Relaxed surfaces of Sr4Ti3Zr3O16 (C2)

Miller indices refer to the conventional cell with roughly a = 5.6 Å, b = 5.6 Å, c = 21.5 Å, beta = 97.5°. A slab's termination, or an adsorbate's site, needn't be the most stable one. Unless it was free, the lattice is the bulk crystal's, which may come from another functional.

A (001) slab (16 O, 4 Sr, 3 Ti and 3 Zr atoms), relaxed in r2SCAN with the first 13 atoms held:
26
Lattice="3.9808 0 0 -0.013 3.9808 0 0 0 34.9497" pbc="T T F"
O 3.893 1.985 13.009
Zr 3.912 0.001 13.494
O 1.905 3.923 13.933
O 3.9 0.132 15.656
Sr 1.943 1.954 15.739
O 1.893 0.066 17.612
O 3.891 2.084 17.566
Ti -0.01 3.955 17.575
O 3.877 0.108 19.521
Sr 1.983 1.982 19.535
O 3.894 2.09 21.449
O 1.891 0.08 21.457
Ti 0.007 3.961 21.453
O 1.905 3.979 7.583
Zr 1.911 1.988 8.156
O 3.902 1.989 8.678
O 1.912 1.988 10.256
Zr 3.902 1.989 10.802
O 3.902 3.979 11.33
Sr 1.985 1.991 23.334
O 3.876 0.105 23.38
O 1.905 0.068 25.328
O 3.907 2.077 25.327
Ti 3.979 0.005 25.371
Sr 1.981 1.997 27.023
O 3.871 0.11 27.252
